Relaxed structures from a DFT study of an adlayer of (CH3)3CN on N-terminated ε-TaN(10-11)

They can include metastable forms and reference structures, such as a clean host or a free molecule. Learned potentials proposed many of the starting structures, and made any amorphous part.

A slab (C20H45N53Ta48), relaxed in rev-vdW-DF2 with the first 56 atoms held:
166
Lattice="10.7408 0 0 0 10.4199 0 0 0 27.5" pbc="T T F"
N 3.712 1.023 6
N 9.083 3.628 6
N 3.712 6.233 6
N 9.083 8.838 6
Ta 5.541 0 6.553
Ta 0.17 2.605 6.553
Ta 5.541 5.21 6.553
Ta 0.17 7.815 6.553
Ta 2.224 0 6.961
N 7.594 0.559 6.961
Ta 7.594 2.605 6.961
N 2.224 3.164 6.961
Ta 2.224 5.21 6.961
N 7.594 5.769 6.961
Ta 7.594 7.815 6.961
N 2.224 8.374 6.961
Ta 9.648 0 7.369
Ta 4.277 2.605 7.369
Ta 9.648 5.21 7.369
Ta 4.277 7.815 7.369
N 0.735 1.023 7.922
N 6.106 3.628 7.922
N 0.735 6.233 7.922
N 6.106 8.838 7.922
N 5.292 1.023 8.447
N 10.662 3.628 8.447
N 5.292 6.233 8.447
N 10.662 8.838 8.447
Ta 7.12 0 9
Ta 1.75 2.605 9
Ta 7.12 5.21 9
Ta 1.75 7.815 9
Ta 3.803 0 9.408
N 9.174 0.559 9.408
Ta 9.174 2.605 9.408
N 3.803 3.164 9.408
Ta 3.803 5.21 9.408
N 9.174 5.769 9.408
Ta 9.174 7.815 9.408
N 3.803 8.374 9.408
Ta 0.486 0 9.816
Ta 5.857 2.605 9.816
Ta 0.486 5.21 9.816
Ta 5.857 7.815 9.816
N 2.315 1.023 10.369
N 7.685 3.628 10.369
N 2.315 6.233 10.369
N 7.685 8.838 10.369
N 6.872 1.023 10.894
N 1.501 3.628 10.894
N 6.872 6.233 10.894
N 1.501 8.838 10.894
Ta 8.7 0 11.447
Ta 3.33 2.605 11.447
Ta 8.7 5.21 11.447
Ta 3.33 7.815 11.447
N 0.025 0.573 11.845
Ta 0.003 2.615 11.847
N 5.384 3.165 11.829
Ta 5.386 0 11.851
Ta 5.363 5.214 11.854
N 0.008 5.75 11.871
Ta 0.025 7.794 11.855
N 5.385 8.375 11.86
Ta 2.085 0.019 12.289
Ta 7.452 2.62 12.251
Ta 2.06 5.206 12.273
Ta 7.447 7.814 12.281
N 3.901 1.026 12.783
N 9.266 3.642 12.795
N 3.874 6.249 12.818
N 9.273 8.84 12.765
N 8.434 0.973 13.308
N 3.066 3.58 13.331
N 8.393 6.163 13.391
N 3.051 8.784 13.4
Ta 5.005 2.511 13.873
Ta 4.988 7.804 13.89
Ta 10.361 10.383 13.875
Ta 10.282 5.137 14.044
N 6.98 3.184 14.228
Ta 6.753 5.193 14.226
N 1.591 5.75 14.244
Ta 1.494 7.773 14.244
N 1.628 0.642 14.296
N 7.006 8.412 14.31
Ta 6.939 0.014 14.37
Ta 1.499 2.633 14.399
Ta 9.099 7.799 14.645
Ta 8.954 2.461 14.713
Ta 3.62 4.979 14.792
Ta 3.686 10.328 14.829
N 5.377 0.996 15.143
N 0.036 8.826 15.106
N 10.623 3.48 15.225
N 5.22 6.305 15.242
N 9.689 6.255 15.795
N 2.785 3.575 15.917
N 8.276 1.109 15.967
N 5.489 5.143 16.02
H 8.08 4.426 16.536
H 1.5 5.525 16.544
H 1.373 7.324 16.472
N 3.423 9.624 16.525
H 8.158 8.884 16.614
H 6.782 3.236 16.823
H 7.782 6.648 16.759
H 6.544 9.634 16.838
H 1.756 1.178 16.916
C 1.081 6.408 17.028
H 6.198 7.388 16.974
H 4.148 1.379 17.108
H 4.938 2.952 17.102
H 3.494 7.126 17.128
H 10.331 0.03 17.177
C 7.26 4.138 17.215
C 10.319 6.319 17.162
C 7.571 9.569 17.246
C 8.215 0.523 17.319
H 0.704 2.579 17.293
C 2.797 3.066 17.311
C 6.244 5.263 17.345
C 6.877 6.634 17.375
H 10.06 8.468 17.449
C 1.653 2.087 17.528
H 10.12 4.156 17.542
C 4.131 2.375 17.556
H 1.151 9.027 17.55
C 9.628 0.472 17.894
H 6.367 1.528 17.949
C 3.284 9.177 17.896
H 1.526 6.539 18.017
C 9.9 7.539 17.996
C 3.779 7.733 17.997
H 9.954 1.497 18.108
H 3.151 5.071 18.119
C 9.996 5.114 18.06
H 4.867 7.745 18.063
H 7.694 3.905 18.187
H 7.495 9.11 18.24
C 7.357 1.287 18.345
H 8.866 7.483 18.326
C 2.594 4.167 18.361
H 1.539 4.416 18.445
H 7.138 6.905 18.405
C 1.828 9.28 18.366
H 8.982 5.201 18.453
H 1.624 1.784 18.586
H 4.321 2.27 18.632
H 5.172 10.076 18.576
H 7.86 2.196 18.682
C 5.534 5.058 18.695
H 1.59 10.292 18.699
H 5.121 4.06 18.822
H 9.658 10.319 18.835
H 10.658 5.145 18.938
H 4.768 5.802 18.907
H 3.389 7.268 18.915
H 10.519 7.571 18.904
C 4.144 9.941 18.931
H 3.719 0.496 19.182
H 7.228 0.644 19.23
H 1.651 8.604 19.215
H 2.925 3.8 19.345
H 6.318 5.18 19.459
H 4.174 9.346 19.859

A slab (C20H45N53Ta48), relaxed in rev-vdW-DF2 with the first 56 atoms held:
166
Lattice="10.7408 0 0 0 10.4199 0 0 0 27.5" pbc="T T F"
N 3.712 1.023 6
N 9.083 3.628 6
N 3.712 6.233 6
N 9.083 8.838 6
Ta 5.541 0 6.553
Ta 0.17 2.605 6.553
Ta 5.541 5.21 6.553
Ta 0.17 7.815 6.553
Ta 2.224 0 6.961
N 7.594 0.559 6.961
Ta 7.594 2.605 6.961
N 2.224 3.164 6.961
Ta 2.224 5.21 6.961
N 7.594 5.769 6.961
Ta 7.594 7.815 6.961
N 2.224 8.374 6.961
Ta 9.648 0 7.369
Ta 4.277 2.605 7.369
Ta 9.648 5.21 7.369
Ta 4.277 7.815 7.369
N 0.735 1.023 7.922
N 6.106 3.628 7.922
N 0.735 6.233 7.922
N 6.106 8.838 7.922
N 5.292 1.023 8.447
N 10.662 3.628 8.447
N 5.292 6.233 8.447
N 10.662 8.838 8.447
Ta 7.12 0 9
Ta 1.75 2.605 9
Ta 7.12 5.21 9
Ta 1.75 7.815 9
Ta 3.803 0 9.408
N 9.174 0.559 9.408
Ta 9.174 2.605 9.408
N 3.803 3.164 9.408
Ta 3.803 5.21 9.408
N 9.174 5.769 9.408
Ta 9.174 7.815 9.408
N 3.803 8.374 9.408
Ta 0.486 0 9.816
Ta 5.857 2.605 9.816
Ta 0.486 5.21 9.816
Ta 5.857 7.815 9.816
N 2.315 1.023 10.369
N 7.685 3.628 10.369
N 2.315 6.233 10.369
N 7.685 8.838 10.369
N 6.872 1.023 10.894
N 1.501 3.628 10.894
N 6.872 6.233 10.894
N 1.501 8.838 10.894
Ta 8.7 0 11.447
Ta 3.33 2.605 11.447
Ta 8.7 5.21 11.447
Ta 3.33 7.815 11.447
N 0.017 5.787 11.839
Ta 0.001 7.827 11.832
Ta 5.38 0.003 11.875
N 0.016 0.56 11.867
Ta 0.019 2.597 11.857
N 5.387 3.149 11.862
Ta 5.389 5.205 11.854
N 5.389 8.369 11.856
Ta 2.068 0.009 12.285
Ta 7.443 2.609 12.274
Ta 2.07 5.229 12.27
Ta 7.457 7.811 12.267
N 3.89 1.025 12.824
N 9.273 3.635 12.768
N 3.893 6.239 12.786
N 9.264 8.855 12.782
N 8.407 0.978 13.336
N 3.064 3.584 13.321
N 3.072 8.797 13.331
N 8.434 6.172 13.356
Ta 4.958 2.596 13.893
Ta 10.369 5.159 13.892
Ta 4.976 7.741 13.894
Ta 10.286 10.372 13.993
Ta 6.895 10.35 14.24
N 1.618 0.618 14.275
N 6.989 3.199 14.309
Ta 6.872 5.194 14.267
N 1.624 5.843 14.278
N 6.97 8.362 14.264
Ta 1.584 2.635 14.422
Ta 1.523 7.861 14.376
Ta 9.08 2.589 14.65
Ta 3.663 5.091 14.673
Ta 9 7.692 14.766
Ta 3.636 10.264 14.813
N 5.389 0.995 15.17
N 10.73 3.618 15.161
N 5.33 6.12 15.151
N 10.691 8.755 15.15
N 9.484 0.962 15.75
N 2.928 3.637 15.911
N 2.758 8.815 15.896
N 8.587 6.765 16.323
N 4.734 0.524 16.396
H 7.56 0.189 16.475
H 1.305 0.232 16.565
H 0.976 1.998 16.623
H 1.988 6.421 16.706
H 7.016 2.277 16.806
H 4.575 7.223 16.823
H 8.696 4.223 16.856
H 6.955 4.662 16.904
H 6.546 9.177 16.916
C 10.021 0.76 17.122
C 0.771 1.022 17.094
H 5.359 2.782 17.073
H 0.954 4.895 17.067
H 8.977 9.223 17.227
C 6.871 10.177 17.228
H 3.696 5.771 17.285
H 0.764 7.557 17.265
C 2.778 8.345 17.302
C 2.824 3.787 17.409
C 7.917 4.736 17.44
C 1.788 7.209 17.441
H 10.691 9.132 17.412
C 5.699 0.683 17.513
C 6.157 2.153 17.475
H 4.833 8.804 17.497
H 3.268 1.662 17.619
C 8.299 6.198 17.621
H 6.288 6.945 17.555
C 4.21 7.92 17.578
H 4.863 4.515 17.675
C 9.83 9.745 17.663
H 9.564 2.78 17.807
C 1.399 4.216 17.795
C 3.832 4.848 17.842
H 0.735 3.356 17.872
H 1.143 1.094 18.117
C 9.421 1.747 18.137
H 7.486 10.06 18.125
H 10.353 5.754 18.183
H 2.902 10.316 18.245
H 8.356 1.581 18.312
C 3.158 2.545 18.25
C 7.109 6.904 18.273
H 7.803 4.227 18.409
H 1.83 6.763 18.444
C 2.439 9.347 18.422
H 6.431 2.524 18.471
C 9.492 6.292 18.58
H 4.325 7.485 18.582
H 7.373 7.92 18.593
H 1.367 9.479 18.565
H 4.095 2.701 18.791
H 1.429 4.689 18.788
H 9.774 7.339 18.751
H 9.708 9.764 18.76
H 3.718 5.089 18.912
C 5.254 0.325 18.956
H 2.384 2.362 19.01
H 9.938 1.631 19.104
H 5.15 9.669 19.117
H 6.777 6.341 19.161
H 4.343 0.814 19.298
H 2.842 8.943 19.364
H 6.073 0.665 19.609
H 9.22 5.847 19.551
